Relaxed surfaces of Cu5Na4O6LiF2 (P21/m)

Miller indices refer to the conventional cell with roughly a = 6.1 Å, b = 2.9 Å, c = 23.0 Å, beta = 89.5°. A slab's termination, or an adsorbate's site, needn't be the most stable one. Unless it was free, the lattice is the bulk crystal's, which may come from another functional.

A (001) slab (10 Cu, 4 F, 2 Li, 8 Na and 12 O atoms, net moment 4.1 μB), relaxed in r2SCAN:
36
Lattice="2.8734 0 0 0 6.1175 0 0 0 35.9524" pbc="T T F"
Na 0.718 3.617 7.511
O 2.155 5.364 7.841
Cu 0.718 0.576 7.901
O 2.155 1.903 7.971
Cu 2.155 5.138 9.67
Cu 2.155 2.081 9.812
O 2.155 4.909 11.473
Cu 0.718 3.605 11.633
O 2.155 2.275 11.653
Na 0.718 0.491 12.022
O 0.718 0.338 14.329
Na 2.155 2.229 14.332
O 0.718 4.033 14.383
Cu 2.155 5.234 14.38
F 2.155 2.347 16.569
Li 0.718 3.704 16.616
Na 0.718 0.656 16.799
F 2.155 5.042 16.919
F 0.718 0.756 19.034
Na 2.155 5.142 19.153
Li 2.155 2.094 19.336
F 0.718 3.451 19.384
Cu 0.718 0.564 21.573
O 2.155 1.766 21.57
Na 0.718 3.569 21.62
O 2.155 5.46 21.624
Na 2.155 5.308 23.93
Cu 2.155 2.193 24.32
O 0.718 3.523 24.299
O 0.718 0.889 24.479
Cu 0.718 3.717 26.141
Cu 0.718 0.66 26.282
O 0.718 3.895 27.981
O 0.718 0.434 28.111
Cu 2.155 5.223 28.051
Na 2.155 2.181 28.441

A (001) slab (10 Cu, 4 F, 2 Li, 8 Na and 12 O atoms, net moment 4.1 μB), relaxed in r2SCAN:
36
Lattice="2.8734 0 0 0 6.1175 0 0 0 35.8108" pbc="T T F"
F 0.718 0.73 7.43
Na 2.155 5.173 7.529
Li 2.155 2.032 7.736
F 0.718 3.474 7.733
O 2.155 1.768 9.931
Cu 0.718 0.564 9.956
Na 0.718 3.572 9.967
O 2.155 5.457 10.016
Na 2.155 5.306 12.325
Cu 2.155 2.214 12.73
O 0.718 0.907 12.826
O 0.718 3.539 12.77
Cu 0.718 0.676 14.627
Cu 0.718 3.701 14.617
O 0.718 0.424 16.437
Cu 2.155 5.228 16.439
O 0.718 3.883 16.472
Na 2.155 2.115 16.92
Na 0.718 4.002 18.89
O 2.155 2.234 19.338
Cu 0.718 0.89 19.372
O 2.155 5.694 19.374
Cu 2.155 2.416 21.194
Cu 2.155 5.442 21.184
O 2.155 2.578 23.041
O 2.155 5.21 22.985
Cu 0.718 3.904 23.081
Na 0.718 0.812 23.485
O 0.718 0.661 25.795
Na 2.155 2.545 25.844
O 0.718 4.349 25.88
Cu 2.155 5.554 25.855
F 2.155 2.643 28.078
Li 0.718 4.086 28.075
Na 0.718 0.944 28.282
F 2.155 5.388 28.381

A (001) slab with O added as an adsorbate (30 Cu, 12 F, 6 Li, 24 Na and 37 O atoms, net moment 12.1 μB), relaxed in r2SCAN with the first 54 atoms held:
109
Lattice="2.8734 6.1175 0 -5.7469 6.1175 0 0 0 35.9524" pbc="T T F"
Na -2.155 3.617 6.261
Na 0.718 3.617 6.261
Na -2.155 9.734 6.261
O -3.592 5.364 6.591
O -0.718 5.364 6.591
O 2.155 5.364 6.591
O -0.718 1.903 6.721
Cu -5.029 6.693 6.651
Cu -2.155 6.693 6.651
Cu 0.718 6.693 6.651
O -3.592 8.021 6.721
O -0.718 8.021 6.721
Cu -3.592 5.138 8.42
Cu -0.718 5.138 8.42
Cu 2.155 5.138 8.42
Cu -0.718 2.081 8.562
Cu -3.592 8.199 8.562
Cu -0.718 8.199 8.562
O -3.592 4.909 10.223
O -0.718 4.909 10.223
O 2.155 4.909 10.223
O -0.718 2.275 10.403
Cu -2.155 3.605 10.383
Cu 0.718 3.605 10.383
O -3.592 8.393 10.403
O -0.718 8.393 10.403
Cu -2.155 9.723 10.383
Na -5.029 6.608 10.772
Na -2.155 6.608 10.772
Na 0.718 6.608 10.772
Na -0.718 2.229 13.082
O -2.155 4.033 13.133
O 0.718 4.033 13.133
Cu -3.592 5.234 13.13
Cu -0.718 5.234 13.13
Cu 2.155 5.234 13.13
O -5.029 6.456 13.079
O -2.155 6.456 13.079
O 0.718 6.456 13.079
Na -3.592 8.347 13.082
Na -0.718 8.347 13.082
O -2.155 10.15 13.133
F -0.718 2.347 15.319
F -3.592 8.464 15.319
F -0.718 8.464 15.319
Li -2.155 3.704 15.366
Li 0.718 3.704 15.366
Li -2.155 9.822 15.366
Na -5.029 6.773 15.549
Na -2.155 6.773 15.549
Na 0.718 6.773 15.549
F -3.592 5.042 15.669
F -0.718 5.042 15.669
F 2.155 5.042 15.669
F -5.017 6.876 17.782
F -2.145 6.876 17.782
F 0.73 6.877 17.783
Na -3.581 5.144 17.904
Na -0.708 5.145 17.903
Na 2.167 5.145 17.903
Li -0.707 2.098 18.084
F -2.144 3.454 18.138
F 0.73 3.453 18.129
Li -3.58 8.212 18.08
Li -0.705 8.215 18.085
F -2.144 9.571 18.132
O -0.699 1.768 20.322
Cu -5.01 6.684 20.327
Cu -2.138 6.684 20.32
Cu 0.737 6.685 20.32
O -3.573 7.885 20.321
O -0.702 7.885 20.318
Na -2.137 3.572 20.38
Na 0.738 3.573 20.365
O -3.573 5.463 20.376
O -0.7 5.464 20.363
O 2.174 5.462 20.375
Na -2.137 9.69 20.37
Na -3.565 5.316 22.69
Na -0.69 5.329 22.662
Na 2.176 5.311 22.686
Cu -0.691 2.196 23.043
O -2.117 3.538 22.999
O 0.741 3.531 23.05
Cu -3.565 8.314 23.093
Cu -0.694 8.32 23.08
O -2.13 9.642 23.062
O -5.004 7.013 23.215
O 0.74 7.019 23.229
O -2.125 7.009 23.287
Cu -2.051 3.714 24.841
Cu 0.683 3.75 24.891
Cu -2.17 9.824 24.902
Cu -5.034 6.796 25.016
Cu 0.703 6.818 25.038
Cu -2.097 6.732 25.087
O -2.513 3.69 26.641
O 0.726 3.922 26.72
O -2.224 10.015 26.732
Cu -3.675 5.226 26.773
Cu 2.134 5.253 26.777
O -5.043 6.576 26.843
O -2.17 6.489 26.909
O 0.721 6.611 26.861
Cu -0.626 5.279 27.143
Na -0.683 2.151 27.245
Na -3.61 8.295 27.159
Na -0.806 8.208 27.537
O -1.743 3.942 27.904

A (001) slab with O added as an adsorbate (30 Cu, 12 F, 6 Li, 24 Na and 37 O atoms, net moment 12.1 μB), relaxed in r2SCAN with the first 54 atoms held:
109
Lattice="2.8734 6.1175 0 -5.7469 6.1175 0 0 0 35.9524" pbc="T T F"
Na -2.155 3.617 6.261
Na 0.718 3.617 6.261
Na -2.155 9.734 6.261
O -3.592 5.364 6.591
O -0.718 5.364 6.591
O 2.155 5.364 6.591
O -0.718 1.903 6.721
Cu -5.029 6.693 6.651
Cu -2.155 6.693 6.651
Cu 0.718 6.693 6.651
O -3.592 8.021 6.721
O -0.718 8.021 6.721
Cu -3.592 5.138 8.42
Cu -0.718 5.138 8.42
Cu 2.155 5.138 8.42
Cu -0.718 2.081 8.562
Cu -3.592 8.199 8.562
Cu -0.718 8.199 8.562
O -3.592 4.909 10.223
O -0.718 4.909 10.223
O 2.155 4.909 10.223
O -0.718 2.275 10.403
Cu -2.155 3.605 10.383
Cu 0.718 3.605 10.383
O -3.592 8.393 10.403
O -0.718 8.393 10.403
Cu -2.155 9.723 10.383
Na -5.029 6.608 10.772
Na -2.155 6.608 10.772
Na 0.718 6.608 10.772
Na -0.718 2.229 13.082
O -2.155 4.033 13.133
O 0.718 4.033 13.133
Cu -3.592 5.234 13.13
Cu -0.718 5.234 13.13
Cu 2.155 5.234 13.13
O -5.029 6.456 13.079
O -2.155 6.456 13.079
O 0.718 6.456 13.079
Na -3.592 8.347 13.082
Na -0.718 8.347 13.082
O -2.155 10.15 13.133
F -0.718 2.347 15.319
F -3.592 8.464 15.319
F -0.718 8.464 15.319
Li -2.155 3.704 15.366
Li 0.718 3.704 15.366
Li -2.155 9.822 15.366
Na -5.029 6.773 15.549
Na -2.155 6.773 15.549
Na 0.718 6.773 15.549
F -3.592 5.042 15.669
F -0.718 5.042 15.669
F 2.155 5.042 15.669
F -5.029 6.879 17.783
F -2.155 6.879 17.783
F 0.718 6.878 17.786
Na -3.592 5.147 17.904
Na -0.719 5.147 17.904
Na 2.155 5.147 17.905
Li -0.718 2.099 18.084
F -2.155 3.455 18.134
F 0.718 3.456 18.136
Li -3.592 8.215 18.088
Li -0.719 8.217 18.084
F -2.155 9.573 18.136
O -0.719 1.771 20.329
Cu -5.03 6.687 20.326
Cu -2.156 6.687 20.327
Cu 0.718 6.687 20.326
O -3.593 7.888 20.323
O -0.718 7.888 20.331
Na -2.155 3.578 20.373
Na 0.718 3.577 20.374
O -3.593 5.466 20.369
O -0.718 5.466 20.376
O 2.153 5.466 20.376
Na -2.157 9.695 20.375
Na -3.593 5.309 22.677
Na -0.713 5.313 22.69
Na 2.147 5.314 22.689
Cu -0.719 2.197 23.039
O -2.156 3.524 23.012
O 0.718 3.526 23.023
Cu -3.593 8.311 23.041
Cu -0.721 8.314 23.033
O -2.158 9.642 23.013
O -5.033 7.012 23.208
O -2.154 7.01 23.205
O 0.717 7.017 23.266
Cu -2.164 3.658 24.864
Cu 0.715 3.685 24.868
Cu -2.147 9.799 24.86
Cu -5.057 6.795 25.012
Cu -2.128 6.798 25.009
Cu 0.716 6.989 25.09
O -2.174 3.862 26.689
O 0.726 3.874 26.698
Cu -3.592 5.207 26.746
O -2.147 9.98 26.697
Cu -0.75 5.157 26.786
Cu 2.185 5.162 26.799
O -5.043 6.526 26.821
O -2.14 6.524 26.817
O 0.718 6.449 26.91
Na -3.591 8.254 27.175
Na -0.664 2.243 27.428
Na -0.774 8.359 27.439
O 0.721 7.017 28.283

A (001) slab with O added as an adsorbate (30 Cu, 12 F, 6 Li, 24 Na and 37 O atoms, net moment 12.2 μB), relaxed in r2SCAN with the first 54 atoms held:
109
Lattice="2.8734 6.1175 0 -5.7469 6.1175 0 0 0 35.9524" pbc="T T F"
Na -2.155 3.617 6.261
Na 0.718 3.617 6.261
Na -2.155 9.734 6.261
O -3.592 5.364 6.591
O -0.718 5.364 6.591
O 2.155 5.364 6.591
O -0.718 1.903 6.721
Cu -5.029 6.693 6.651
Cu -2.155 6.693 6.651
Cu 0.718 6.693 6.651
O -3.592 8.021 6.721
O -0.718 8.021 6.721
Cu -3.592 5.138 8.42
Cu -0.718 5.138 8.42
Cu 2.155 5.138 8.42
Cu -0.718 2.081 8.562
Cu -3.592 8.199 8.562
Cu -0.718 8.199 8.562
O -3.592 4.909 10.223
O -0.718 4.909 10.223
O 2.155 4.909 10.223
O -0.718 2.275 10.403
Cu -2.155 3.605 10.383
Cu 0.718 3.605 10.383
O -3.592 8.393 10.403
O -0.718 8.393 10.403
Cu -2.155 9.723 10.383
Na -5.029 6.608 10.772
Na -2.155 6.608 10.772
Na 0.718 6.608 10.772
Na -0.718 2.229 13.082
O -2.155 4.033 13.133
O 0.718 4.033 13.133
Cu -3.592 5.234 13.13
Cu -0.718 5.234 13.13
Cu 2.155 5.234 13.13
O -5.029 6.456 13.079
O -2.155 6.456 13.079
O 0.718 6.456 13.079
Na -3.592 8.347 13.082
Na -0.718 8.347 13.082
O -2.155 10.15 13.133
F -0.718 2.347 15.319
F -3.592 8.464 15.319
F -0.718 8.464 15.319
Li -2.155 3.704 15.366
Li 0.718 3.704 15.366
Li -2.155 9.822 15.366
Na -5.029 6.773 15.549
Na -2.155 6.773 15.549
Na 0.718 6.773 15.549
F -3.592 5.042 15.669
F -0.718 5.042 15.669
F 2.155 5.042 15.669
F -5.025 6.883 17.777
F -2.15 6.88 17.78
F 0.72 6.881 17.781
Na -3.589 5.154 17.902
Na -0.715 5.151 17.903
Na 2.159 5.154 17.902
Li -0.715 2.099 18.078
F -2.152 3.46 18.131
F 0.721 3.461 18.127
Li -3.589 8.217 18.075
Li -0.715 8.218 18.073
F -2.151 9.577 18.119
O -0.719 1.775 20.318
Cu -5.024 6.69 20.336
Cu -2.15 6.69 20.328
Cu 0.721 6.689 20.328
O -3.582 7.894 20.316
O -0.716 7.89 20.317
Na -2.147 9.697 20.349
Na -2.152 3.576 20.367
Na 0.721 3.577 20.358
O -3.583 5.466 20.374
O -0.716 5.466 20.395
O 2.156 5.465 20.375
Na -3.569 5.298 22.678
Na -0.71 5.331 22.721
Na 2.143 5.299 22.679
O -5.021 6.998 23.047
Cu -0.716 2.204 23.051
O -2.147 3.533 23.094
O 0.724 3.533 23.102
Cu -3.579 8.326 23.069
O -2.149 9.66 23.134
Cu -0.714 8.321 23.165
O -2.154 7.018 23.301
O 0.729 7.017 23.293
Cu -5.025 6.89 24.849
Cu -2.129 3.76 24.927
Cu 0.726 3.743 24.951
Cu -2.17 9.914 24.965
Cu -2.222 6.779 25.107
Cu 0.799 6.793 25.102
O -5.022 7.364 26.572
O -2.141 3.942 26.761
O 0.707 3.975 26.787
Cu -0.709 5.297 26.845
O -2.144 10.049 26.809
O -2.181 6.586 26.948
O 0.762 6.606 26.944
Cu -3.566 5.207 27.039
Cu 2.143 5.221 27.035
Na -0.71 8.31 27.07
Na -0.814 2.349 27.536
Na -3.478 8.435 27.551
O -5.017 6.361 27.68

A (001) slab with O2H added as an adsorbate (30 Cu, 12 F, 1 H, 6 Li, 24 Na and 38 O atoms, net moment 11.4 μB), relaxed in r2SCAN with the first 54 atoms held:
111
Lattice="2.8734 6.1175 0 -5.7469 6.1175 0 0 0 35.9524" pbc="T T F"
Na -2.155 3.617 6.261
Na 0.718 3.617 6.261
Na -2.155 9.734 6.261
O -3.592 5.364 6.591
O -0.718 5.364 6.591
O 2.155 5.364 6.591
O -0.718 1.903 6.721
Cu -5.029 6.693 6.651
Cu -2.155 6.693 6.651
Cu 0.718 6.693 6.651
O -3.592 8.021 6.721
O -0.718 8.021 6.721
Cu -3.592 5.138 8.42
Cu -0.718 5.138 8.42
Cu 2.155 5.138 8.42
Cu -0.718 2.081 8.562
Cu -3.592 8.199 8.562
Cu -0.718 8.199 8.562
O -3.592 4.909 10.223
O -0.718 4.909 10.223
O 2.155 4.909 10.223
O -0.718 2.275 10.403
Cu -2.155 3.605 10.383
Cu 0.718 3.605 10.383
O -3.592 8.393 10.403
O -0.718 8.393 10.403
Cu -2.155 9.723 10.383
Na -5.029 6.608 10.772
Na -2.155 6.608 10.772
Na 0.718 6.608 10.772
Na -0.718 2.229 13.082
O -2.155 4.033 13.133
O 0.718 4.033 13.133
Cu -3.592 5.234 13.13
Cu -0.718 5.234 13.13
Cu 2.155 5.234 13.13
O -5.029 6.456 13.079
O -2.155 6.456 13.079
O 0.718 6.456 13.079
Na -3.592 8.347 13.082
Na -0.718 8.347 13.082
O -2.155 10.15 13.133
F -0.718 2.347 15.319
F -3.592 8.464 15.319
F -0.718 8.464 15.319
Li -2.155 3.704 15.366
Li 0.718 3.704 15.366
Li -2.155 9.822 15.366
Na -5.029 6.773 15.549
Na -2.155 6.773 15.549
Na 0.718 6.773 15.549
F -3.592 5.042 15.669
F -0.718 5.042 15.669
F 2.155 5.042 15.669
F -5.028 6.876 17.783
F -2.155 6.876 17.783
F 0.719 6.876 17.783
Na -3.592 5.145 17.904
Na -0.718 5.145 17.904
Na 2.155 5.145 17.904
Li -0.718 2.096 18.087
F -2.155 3.454 18.135
F 0.718 3.454 18.139
Li -3.592 8.214 18.087
Li -0.718 8.214 18.085
F -2.155 9.572 18.135
O -0.72 1.767 20.317
Cu -5.028 6.684 20.326
Cu -2.155 6.684 20.325
Cu 0.718 6.683 20.324
O -3.589 7.885 20.319
O -0.719 7.884 20.316
Na -2.155 3.573 20.372
Na 0.718 3.574 20.379
O -3.59 5.463 20.381
O -0.72 5.464 20.379
O 2.155 5.464 20.375
Na -2.154 9.692 20.373
Na -3.59 5.307 22.696
Na -0.722 5.317 22.694
Na 2.155 5.312 22.684
Cu -0.72 2.197 23.043
O 0.717 3.52 22.997
Cu -3.591 8.312 23.041
O -2.156 9.639 23.041
O -2.155 3.524 23.054
Cu -0.719 8.314 23.074
O -5.029 7.018 23.206
O -2.158 7.016 23.244
O 0.719 7.017 23.235
Cu 0.716 3.7 24.84
Cu -2.142 3.688 24.902
Cu -2.168 9.8 24.889
Cu -5.03 6.809 25.013
Cu 0.737 6.827 25.045
Cu -2.175 6.822 25.055
O 0.715 3.929 26.644
O -2.148 3.905 26.73
O -2.163 10.011 26.712
Cu -3.594 5.216 26.792
Cu -0.717 5.23 26.792
Cu 2.152 5.215 26.789
O -5.032 6.512 26.806
O -2.165 6.545 26.866
O 0.729 6.55 26.855
Na -0.72 8.303 27.279
Na -0.648 2.197 27.548
Na -3.656 8.313 27.59
O 0.669 2.275 29.424
O 1.501 3.425 29.575
H 1.605 3.477 30.534

A (001) slab with O2H added as an adsorbate (30 Cu, 12 F, 1 H, 6 Li, 24 Na and 38 O atoms, net moment 12.5 μB), relaxed in r2SCAN with the first 54 atoms held:
111
Lattice="2.8734 6.1175 0 -5.7469 6.1175 0 0 0 35.9524" pbc="T T F"
Na -2.155 3.617 6.261
Na 0.718 3.617 6.261
Na -2.155 9.734 6.261
O -3.592 5.364 6.591
O -0.718 5.364 6.591
O 2.155 5.364 6.591
O -0.718 1.903 6.721
Cu -5.029 6.693 6.651
Cu -2.155 6.693 6.651
Cu 0.718 6.693 6.651
O -3.592 8.021 6.721
O -0.718 8.021 6.721
Cu -3.592 5.138 8.42
Cu -0.718 5.138 8.42
Cu 2.155 5.138 8.42
Cu -0.718 2.081 8.562
Cu -3.592 8.199 8.562
Cu -0.718 8.199 8.562
O -3.592 4.909 10.223
O -0.718 4.909 10.223
O 2.155 4.909 10.223
O -0.718 2.275 10.403
Cu -2.155 3.605 10.383
Cu 0.718 3.605 10.383
O -3.592 8.393 10.403
O -0.718 8.393 10.403
Cu -2.155 9.723 10.383
Na -5.029 6.608 10.772
Na -2.155 6.608 10.772
Na 0.718 6.608 10.772
Na -0.718 2.229 13.082
O -2.155 4.033 13.133
O 0.718 4.033 13.133
Cu -3.592 5.234 13.13
Cu -0.718 5.234 13.13
Cu 2.155 5.234 13.13
O -5.029 6.456 13.079
O -2.155 6.456 13.079
O 0.718 6.456 13.079
Na -3.592 8.347 13.082
Na -0.718 8.347 13.082
O -2.155 10.15 13.133
F -0.718 2.347 15.319
F -3.592 8.464 15.319
F -0.718 8.464 15.319
Li -2.155 3.704 15.366
Li 0.718 3.704 15.366
Li -2.155 9.822 15.366
Na -5.029 6.773 15.549
Na -2.155 6.773 15.549
Na 0.718 6.773 15.549
F -3.592 5.042 15.669
F -0.718 5.042 15.669
F 2.155 5.042 15.669
F -5.027 6.876 17.785
F -2.155 6.876 17.784
F 0.719 6.876 17.783
Na -3.591 5.144 17.904
Na -0.718 5.144 17.903
Na 2.156 5.144 17.904
Li -0.717 2.099 18.087
F -2.155 3.454 18.136
F 0.719 3.454 18.139
Li -3.59 8.217 18.087
Li -0.718 8.216 18.086
F -2.154 9.572 18.138
O -0.72 1.767 20.318
Cu -5.027 6.686 20.317
Cu -2.154 6.686 20.319
Cu 0.718 6.686 20.314
O -3.588 7.885 20.322
O -0.718 7.886 20.316
Na -2.154 3.575 20.378
Na 0.719 3.575 20.384
O -3.588 5.467 20.376
O -0.72 5.467 20.37
O 2.155 5.468 20.364
Na -2.154 9.694 20.383
Na -3.59 5.325 22.692
Na -0.721 5.333 22.681
Na 2.159 5.333 22.668
O 0.721 3.517 22.918
O -2.153 3.528 23.038
Cu -3.591 8.311 23.03
O -2.155 9.644 22.989
Cu -0.719 2.195 23.05
Cu -0.715 8.318 23.076
O -5.03 7.019 23.281
O -2.156 7.023 23.257
O 0.724 7.02 23.285
Cu 0.715 3.737 24.749
Cu -2.155 9.853 24.828
Cu -2.146 3.717 24.884
Cu -5.053 6.819 25.096
Cu -2.173 6.843 25.068
Cu 0.762 6.823 25.097
O 0.683 3.943 26.528
O -2.12 10.058 26.634
O -2.15 3.949 26.711
Cu -3.593 5.273 26.798
Cu -0.715 5.269 26.775
O -5.03 6.583 26.917
O -2.162 6.598 26.886
O 0.725 6.584 26.92
Cu 2.146 5.207 26.978
Na -0.721 8.353 27.252
Na -0.662 2.283 27.434
Na -3.599 8.423 27.47
O -3.708 10.323 28.879
O 0.718 3.808 29.292
H 0.476 4.515 29.901

A (001) slab (30 Cu, 12 F, 6 Li, 24 Na and 36 O atoms, net moment 12.1 μB), relaxed in r2SCAN with the first 54 atoms held:
108
Lattice="2.8734 6.1175 0 -5.7469 6.1175 0 0 0 35.9524" pbc="T T F"
Na -2.155 3.617 6.261
Na 0.718 3.617 6.261
Na -2.155 9.734 6.261
O -3.592 5.364 6.591
O -0.718 5.364 6.591
O 2.155 5.364 6.591
O -0.718 1.903 6.721
Cu -5.029 6.693 6.651
Cu -2.155 6.693 6.651
Cu 0.718 6.693 6.651
O -3.592 8.021 6.721
O -0.718 8.021 6.721
Cu -3.592 5.138 8.42
Cu -0.718 5.138 8.42
Cu 2.155 5.138 8.42
Cu -0.718 2.081 8.562
Cu -3.592 8.199 8.562
Cu -0.718 8.199 8.562
O -3.592 4.909 10.223
O -0.718 4.909 10.223
O 2.155 4.909 10.223
O -0.718 2.275 10.403
Cu -2.155 3.605 10.383
Cu 0.718 3.605 10.383
O -3.592 8.393 10.403
O -0.718 8.393 10.403
Cu -2.155 9.723 10.383
Na -5.029 6.608 10.772
Na -2.155 6.608 10.772
Na 0.718 6.608 10.772
Na -0.718 2.229 13.082
O -2.155 4.033 13.133
O 0.718 4.033 13.133
Cu -3.592 5.234 13.13
Cu -0.718 5.234 13.13
Cu 2.155 5.234 13.13
O -5.029 6.456 13.079
O -2.155 6.456 13.079
O 0.718 6.456 13.079
Na -3.592 8.347 13.082
Na -0.718 8.347 13.082
O -2.155 10.15 13.133
F -0.718 2.347 15.319
F -3.592 8.464 15.319
F -0.718 8.464 15.319
Li -2.155 3.704 15.366
Li 0.718 3.704 15.366
Li -2.155 9.822 15.366
Na -5.029 6.773 15.549
Na -2.155 6.773 15.549
Na 0.718 6.773 15.549
F -3.592 5.042 15.669
F -0.718 5.042 15.669
F 2.155 5.042 15.669
F -5.028 6.875 17.783
F -2.154 6.875 17.782
F 0.719 6.875 17.782
Na -3.591 5.145 17.902
Na -0.718 5.144 17.902
Na 2.156 5.145 17.903
Li -0.718 2.094 18.084
F -2.155 3.453 18.131
F 0.719 3.453 18.132
Li -3.591 8.212 18.083
Li -0.718 8.213 18.083
F -2.154 9.571 18.131
O -0.718 1.767 20.317
Cu -5.028 6.683 20.323
Cu -2.155 6.683 20.323
Cu 0.719 6.683 20.323
O -3.591 7.884 20.316
O -0.718 7.885 20.317
Na -2.155 3.571 20.367
Na 0.719 3.571 20.367
O -3.591 5.462 20.373
O -0.718 5.462 20.374
O 2.155 5.461 20.374
Na -2.155 9.689 20.367
Na -3.592 5.314 22.679
Na -0.719 5.314 22.68
Na 2.155 5.314 22.679
O 0.718 3.529 23.049
O -2.155 9.647 23.049
Cu -0.718 2.199 23.07
O -2.155 3.529 23.05
Cu -3.592 8.317 23.07
Cu -0.718 8.317 23.07
O -5.028 7.013 23.227
O -2.155 7.013 23.227
O 0.718 7.014 23.227
Cu -2.156 3.725 24.892
Cu 0.718 3.727 24.89
Cu -2.154 9.843 24.891
Cu -5.029 6.784 25.03
Cu -2.154 6.786 25.031
Cu 0.717 6.786 25.031
O -2.156 3.905 26.732
O 0.718 3.906 26.73
O -2.155 10.023 26.731
Cu -3.592 5.233 26.799
Cu -0.718 5.233 26.8
Cu 2.155 5.233 26.798
O -5.029 6.562 26.859
O -2.155 6.562 26.86
O 0.718 6.562 26.86
Na -0.719 2.192 27.186
Na -3.592 8.309 27.184
Na -0.718 8.309 27.197
